Relaxed structures from a DFT study of CCHCH(O)CHCHC adsorbed on Ru(10-15)

They can include metastable forms and reference structures, such as a clean host or a free molecule. Learned potentials proposed many of the starting structures, and made any amorphous part.

A slab (C6H4ORu80), relaxed in rev-vdW-DF2 with the first 40 atoms held:
91
Lattice="12.5651 0 0 -1.1695 10.7792 0 0 0 22.5" pbc="T T F"
Ru 6.883 0.747 6
Ru 6.591 3.442 6
Ru 6.299 6.136 6
Ru 6.006 8.831 6
Ru 0.308 0.034 6.134
Ru 0.016 2.728 6.134
Ru -0.276 5.423 6.134
Ru -0.569 8.118 6.134
Ru 4.544 1.856 6.804
Ru 4.252 4.551 6.804
Ru 3.96 7.246 6.804
Ru 3.667 9.941 6.804
Ru 10.535 1.143 6.937
Ru 10.242 3.838 6.937
Ru 9.95 6.533 6.937
Ru 9.657 9.227 6.937
Ru 2.498 0.271 7.607
Ru 2.205 2.966 7.607
Ru 1.913 5.661 7.607
Ru 1.621 8.355 7.607
Ru 8.196 2.252 7.741
Ru 7.903 4.947 7.741
Ru 7.611 7.642 7.741
Ru 7.318 10.337 7.741
Ru 0.159 1.381 8.411
Ru -0.134 4.075 8.411
Ru -0.426 6.77 8.411
Ru -0.718 9.465 8.411
Ru 6.149 0.667 8.544
Ru 5.857 3.362 8.544
Ru 5.564 6.057 8.544
Ru 5.272 8.752 8.544
Ru 10.385 2.49 9.214
Ru 10.092 5.185 9.214
Ru 9.8 7.88 9.214
Ru 9.508 10.574 9.214
Ru 3.81 1.777 9.348
Ru 3.518 4.471 9.348
Ru 3.225 7.166 9.348
Ru 2.933 9.861 9.348
Ru 8.337 0.899 9.972
Ru 8.041 3.605 10.012
Ru 7.769 6.289 10.002
Ru 7.466 8.99 10.009
Ru 1.753 0.207 10.142
Ru 1.476 2.87 10.139
Ru 1.178 5.595 10.109
Ru 0.896 8.275 10.125
Ru 6.005 1.996 10.799
Ru 5.7 4.721 10.813
Ru 5.425 7.392 10.794
Ru 5.128 10.105 10.795
Ru 11.982 1.263 10.905
Ru 11.678 4.031 10.897
Ru 11.373 6.696 10.93
Ru 11.097 9.38 10.911
Ru 3.639 3.117 11.626
Ru 3.313 5.817 11.649
Ru 3.048 8.509 11.644
Ru 3.898 0.42 11.656
Ru 9.544 2.392 11.729
Ru 9.345 5.101 11.749
Ru 9.043 7.798 11.74
Ru 8.752 10.481 11.755
Ru 1.238 4.254 12.348
Ru 0.974 6.959 12.328
Ru 0.706 9.582 12.33
Ru 7.649 0.759 12.46
Ru 7.258 3.519 12.481
Ru 7.024 6.233 12.466
Ru 6.666 8.9 12.476
Ru 1.595 1.61 12.575
Ru 11.587 2.668 13.01
Ru 11.282 8.085 13.084
Ru 11.581 5.316 13.175
Ru 4.742 7.288 13.222
Ru 4.439 10.05 13.223
Ru 10.96 10.673 13.158
Ru 5.341 1.878 13.251
Ru 4.982 4.662 13.259
C 3.824 3.033 13.719
C 0.3 1.479 14.132
C 2.554 2.844 14.351
C 1.676 4.032 14.453
H 2.202 4.96 14.724
C -0.216 2.472 15.014
O -0.526 4.88 15.001
H 2.493 2.078 15.141
C 0.425 3.836 15.29
H 11.572 2.181 15.733
H 0.655 3.934 16.372

A slab (C6H4ORu80), relaxed in rev-vdW-DF2 with the first 40 atoms held:
91
Lattice="12.5651 0 0 -1.1695 10.7792 0 0 0 22.5" pbc="T T F"
Ru 6.883 0.747 6
Ru 6.591 3.442 6
Ru 6.299 6.136 6
Ru 6.006 8.831 6
Ru 0.308 0.034 6.134
Ru 0.016 2.728 6.134
Ru -0.276 5.423 6.134
Ru -0.569 8.118 6.134
Ru 4.544 1.856 6.804
Ru 4.252 4.551 6.804
Ru 3.96 7.246 6.804
Ru 3.667 9.941 6.804
Ru 10.535 1.143 6.937
Ru 10.242 3.838 6.937
Ru 9.95 6.533 6.937
Ru 9.657 9.227 6.937
Ru 2.498 0.271 7.607
Ru 2.205 2.966 7.607
Ru 1.913 5.661 7.607
Ru 1.621 8.355 7.607
Ru 8.196 2.252 7.741
Ru 7.903 4.947 7.741
Ru 7.611 7.642 7.741
Ru 7.318 10.337 7.741
Ru 0.159 1.381 8.411
Ru -0.134 4.075 8.411
Ru -0.426 6.77 8.411
Ru -0.718 9.465 8.411
Ru 6.149 0.667 8.544
Ru 5.857 3.362 8.544
Ru 5.564 6.057 8.544
Ru 5.272 8.752 8.544
Ru 10.385 2.49 9.214
Ru 10.092 5.185 9.214
Ru 9.8 7.88 9.214
Ru 9.508 10.574 9.214
Ru 3.81 1.777 9.348
Ru 3.518 4.471 9.348
Ru 3.225 7.166 9.348
Ru 2.933 9.861 9.348
Ru 8.355 0.903 10.003
Ru 8.049 3.598 10.007
Ru 7.76 6.296 10.005
Ru 7.456 8.986 10.02
Ru 1.767 0.187 10.129
Ru 1.486 2.878 10.11
Ru 1.177 5.601 10.121
Ru 0.884 8.289 10.102
Ru 6.017 2.002 10.793
Ru 5.704 4.704 10.806
Ru 5.404 7.4 10.819
Ru 5.119 10.11 10.81
Ru 11.955 1.309 10.921
Ru 11.656 3.991 10.938
Ru 11.388 6.683 10.931
Ru 11.089 9.39 10.923
Ru 3.894 0.426 11.646
Ru 3.648 3.121 11.644
Ru 3.335 5.813 11.573
Ru 3.059 8.509 11.631
Ru 8.747 10.492 11.739
Ru 9.635 2.397 11.754
Ru 9.306 5.101 11.762
Ru 9.013 7.795 11.755
Ru 1.593 1.517 12.312
Ru 1.34 4.234 12.308
Ru 0.631 9.646 12.343
Ru 0.965 6.967 12.439
Ru 7.611 0.847 12.463
Ru 7.228 3.513 12.49
Ru 7.037 6.172 12.462
Ru 6.658 8.892 12.49
Ru 11.557 5.345 13.137
Ru 11.159 8.039 13.072
Ru 10.973 10.778 13.075
Ru 5.319 1.891 13.212
Ru 11.911 2.636 13.16
Ru 4.994 4.634 13.271
Ru 4.665 7.253 13.31
Ru 4.383 10.056 13.266
C 3.189 8.515 13.733
C 0.325 4.175 14.115
C 1.902 8.15 14.256
C 1.698 4.331 14.493
O 3.739 5.757 14.512
C 1.478 6.826 14.585
H 1.251 8.973 14.613
H 2.22 3.445 14.88
C 2.357 5.643 14.936
H 0.554 6.788 15.177
H 2.437 5.613 16.046

A slab (C6H4ORu80), relaxed in rev-vdW-DF2 with the first 40 atoms held:
91
Lattice="12.5651 0 0 -1.1695 10.7792 0 0 0 22.5" pbc="T T F"
Ru 6.883 0.747 6
Ru 6.591 3.442 6
Ru 6.299 6.136 6
Ru 6.006 8.831 6
Ru 0.308 0.034 6.134
Ru 0.016 2.728 6.134
Ru -0.276 5.423 6.134
Ru -0.569 8.118 6.134
Ru 4.544 1.856 6.804
Ru 4.252 4.551 6.804
Ru 3.96 7.246 6.804
Ru 3.667 9.941 6.804
Ru 10.535 1.143 6.937
Ru 10.242 3.838 6.937
Ru 9.95 6.533 6.937
Ru 9.657 9.227 6.937
Ru 2.498 0.271 7.607
Ru 2.205 2.966 7.607
Ru 1.913 5.661 7.607
Ru 1.621 8.355 7.607
Ru 8.196 2.252 7.741
Ru 7.903 4.947 7.741
Ru 7.611 7.642 7.741
Ru 7.318 10.337 7.741
Ru 0.159 1.381 8.411
Ru -0.134 4.075 8.411
Ru -0.426 6.77 8.411
Ru -0.718 9.465 8.411
Ru 6.149 0.667 8.544
Ru 5.857 3.362 8.544
Ru 5.564 6.057 8.544
Ru 5.272 8.752 8.544
Ru 10.385 2.49 9.214
Ru 10.092 5.185 9.214
Ru 9.8 7.88 9.214
Ru 9.508 10.574 9.214
Ru 3.81 1.777 9.348
Ru 3.518 4.471 9.348
Ru 3.225 7.166 9.348
Ru 2.933 9.861 9.348
Ru 8.332 0.909 9.99
Ru 8.047 3.599 9.993
Ru 7.748 6.302 10.003
Ru 7.477 8.998 10.008
Ru 1.757 0.194 10.115
Ru 1.476 2.884 10.129
Ru 1.188 5.587 10.126
Ru 0.881 8.284 10.108
Ru 6.018 2.009 10.761
Ru 5.686 4.709 10.816
Ru 5.405 7.405 10.799
Ru 5.129 10.105 10.816
Ru 11.975 1.309 10.945
Ru 11.697 3.998 10.917
Ru 11.4 6.688 10.94
Ru 11.084 9.382 10.945
Ru 3.901 0.389 11.617
Ru 3.601 3.173 11.629
Ru 3.023 8.493 11.622
Ru 9.643 2.419 11.734
Ru 9.364 5.113 11.702
Ru 3.35 5.806 11.66
Ru 9.028 7.798 11.747
Ru 8.734 10.508 11.745
Ru 1.593 1.525 12.334
Ru 1.265 4.228 12.344
Ru 1.031 6.96 12.325
Ru 0.682 9.622 12.332
Ru 7.321 3.53 12.511
Ru 6.934 6.245 12.472
Ru 6.705 8.88 12.464
Ru 7.53 0.791 12.581
Ru 11.818 2.686 13.106
Ru 11.56 5.333 13.093
Ru 11.315 8.03 13.081
Ru 11.013 10.747 13.085
Ru 5.157 1.928 13.166
Ru 4.727 7.347 13.228
Ru 5.091 4.582 13.349
Ru 4.465 9.97 13.295
C 10.035 3.912 13.374
C 8.824 4.109 14.184
C 6.433 0.714 14.323
H 8.494 2.051 14.597
C 7.99 3.027 14.553
H 8.633 5.104 14.61
O 5.879 4.19 15.113
C 5.994 1.758 15.175
C 6.737 3.084 15.405
H 5.196 1.55 15.902
H 7.003 3.188 16.48

A slab (C6H4ORu80), relaxed in rev-vdW-DF2 with the first 40 atoms held:
91
Lattice="12.5651 0 0 -1.1695 10.7792 0 0 0 22.5" pbc="T T F"
Ru 6.883 0.747 6
Ru 6.591 3.442 6
Ru 6.299 6.136 6
Ru 6.006 8.831 6
Ru 0.308 0.034 6.134
Ru 0.016 2.728 6.134
Ru -0.276 5.423 6.134
Ru -0.569 8.118 6.134
Ru 4.544 1.856 6.804
Ru 4.252 4.551 6.804
Ru 3.96 7.246 6.804
Ru 3.667 9.941 6.804
Ru 10.535 1.143 6.937
Ru 10.242 3.838 6.937
Ru 9.95 6.533 6.937
Ru 9.657 9.227 6.937
Ru 2.498 0.271 7.607
Ru 2.205 2.966 7.607
Ru 1.913 5.661 7.607
Ru 1.621 8.355 7.607
Ru 8.196 2.252 7.741
Ru 7.903 4.947 7.741
Ru 7.611 7.642 7.741
Ru 7.318 10.337 7.741
Ru 0.159 1.381 8.411
Ru -0.134 4.075 8.411
Ru -0.426 6.77 8.411
Ru -0.718 9.465 8.411
Ru 6.149 0.667 8.544
Ru 5.857 3.362 8.544
Ru 5.564 6.057 8.544
Ru 5.272 8.752 8.544
Ru 10.385 2.49 9.214
Ru 10.092 5.185 9.214
Ru 9.8 7.88 9.214
Ru 9.508 10.574 9.214
Ru 3.81 1.777 9.348
Ru 3.518 4.471 9.348
Ru 3.225 7.166 9.348
Ru 2.933 9.861 9.348
Ru 8.322 0.905 10.012
Ru 8.035 3.602 10.012
Ru 7.753 6.296 9.997
Ru 7.461 8.984 10.001
Ru 1.766 0.189 10.13
Ru 1.485 2.885 10.132
Ru 1.186 5.585 10.122
Ru 0.891 8.281 10.109
Ru 6.008 2.02 10.787
Ru 5.7 4.71 10.804
Ru 5.418 7.399 10.804
Ru 5.136 10.089 10.794
Ru 11.991 1.317 10.934
Ru 11.702 3.979 10.935
Ru 11.405 6.683 10.947
Ru 11.096 9.393 10.956
Ru 3.908 0.434 11.635
Ru 9.655 2.42 11.739
Ru 3.632 3.121 11.667
Ru 9.372 5.122 11.704
Ru 3.339 5.799 11.658
Ru 9.036 7.798 11.748
Ru 3.052 8.514 11.658
Ru 8.767 10.493 11.705
Ru 1.587 1.524 12.344
Ru 1.297 4.24 12.342
Ru 1.046 6.963 12.322
Ru 0.722 9.603 12.337
Ru 6.946 6.223 12.471
Ru 6.676 8.839 12.47
Ru 7.549 0.743 12.591
Ru 7.289 3.563 12.6
Ru 11.592 5.327 13.094
Ru 11.334 8.037 13.081
Ru 10.958 10.774 13.099
Ru 5.297 1.914 13.217
Ru 11.756 2.635 13.158
Ru 4.995 4.652 13.245
Ru 4.718 7.308 13.229
Ru 4.39 9.99 13.228
C 10.274 1.076 13.359
C 10.061 3.928 13.363
C 9.099 0.767 14.164
C 8.889 4.075 14.209
O 6.772 1.02 14.521
H 8.754 5.079 14.637
C 7.943 3.113 14.671
H 7.985 10.565 14.664
C 8.095 1.643 14.925
H 7.219 3.538 15.379
H 8.173 1.461 16.015

A slab (C6H4ORu80), relaxed in rev-vdW-DF2 with the first 40 atoms held:
91
Lattice="12.5651 0 0 -1.1695 10.7792 0 0 0 22.5" pbc="T T F"
Ru 6.883 0.747 6
Ru 6.591 3.442 6
Ru 6.299 6.136 6
Ru 6.006 8.831 6
Ru 0.308 0.034 6.134
Ru 0.016 2.728 6.134
Ru -0.276 5.423 6.134
Ru -0.569 8.118 6.134
Ru 4.544 1.856 6.804
Ru 4.252 4.551 6.804
Ru 3.96 7.246 6.804
Ru 3.667 9.941 6.804
Ru 10.535 1.143 6.937
Ru 10.242 3.838 6.937
Ru 9.95 6.533 6.937
Ru 9.657 9.227 6.937
Ru 2.498 0.271 7.607
Ru 2.205 2.966 7.607
Ru 1.913 5.661 7.607
Ru 1.621 8.355 7.607
Ru 8.196 2.252 7.741
Ru 7.903 4.947 7.741
Ru 7.611 7.642 7.741
Ru 7.318 10.337 7.741
Ru 0.159 1.381 8.411
Ru -0.134 4.075 8.411
Ru -0.426 6.77 8.411
Ru -0.718 9.465 8.411
Ru 6.149 0.667 8.544
Ru 5.857 3.362 8.544
Ru 5.564 6.057 8.544
Ru 5.272 8.752 8.544
Ru 10.385 2.49 9.214
Ru 10.092 5.185 9.214
Ru 9.8 7.88 9.214
Ru 9.508 10.574 9.214
Ru 3.81 1.777 9.348
Ru 3.518 4.471 9.348
Ru 3.225 7.166 9.348
Ru 2.933 9.861 9.348
Ru 8.342 0.904 9.981
Ru 8.043 3.604 10.021
Ru 7.765 6.29 10.013
Ru 7.472 8.991 10.011
Ru 1.763 0.194 10.112
Ru 1.48 2.878 10.122
Ru 1.182 5.594 10.094
Ru 0.896 8.269 10.124
Ru 6.001 1.995 10.805
Ru 5.687 4.714 10.812
Ru 5.427 7.396 10.793
Ru 5.133 10.101 10.795
Ru 11.987 1.27 10.923
Ru 11.667 4.027 10.906
Ru 11.368 6.701 10.937
Ru 11.09 9.382 10.931
Ru 3.907 0.404 11.638
Ru 3.328 5.823 11.645
Ru 3.042 8.514 11.641
Ru 9.568 2.397 11.739
Ru 3.627 3.119 11.664
Ru 9.054 7.808 11.733
Ru 9.335 5.103 11.753
Ru 8.764 10.489 11.754
Ru 1.263 4.278 12.315
Ru 0.985 6.946 12.317
Ru 0.717 9.584 12.319
Ru 1.615 1.562 12.413
Ru 7.639 0.769 12.462
Ru 7.242 3.503 12.486
Ru 6.975 6.202 12.48
Ru 6.667 8.9 12.477
Ru 11.679 2.674 13.036
Ru 11.298 8.094 13.092
Ru 11.581 5.319 13.163
Ru 4.738 7.331 13.22
Ru 4.446 10.031 13.228
Ru 11.021 10.71 13.176
Ru 5.315 1.876 13.261
Ru 4.989 4.683 13.303
C 3.746 2.971 13.718
C 0.527 1.54 14.079
C 1.819 4.459 14.372
C 3.161 3.844 14.631
H 1.882 5.538 14.619
C 0.093 2.548 14.98
O -0.461 4.877 14.98
C 0.628 3.967 15.228
H 3.558 3.886 15.661
H 11.945 2.243 15.761
H 0.875 4.071 16.308
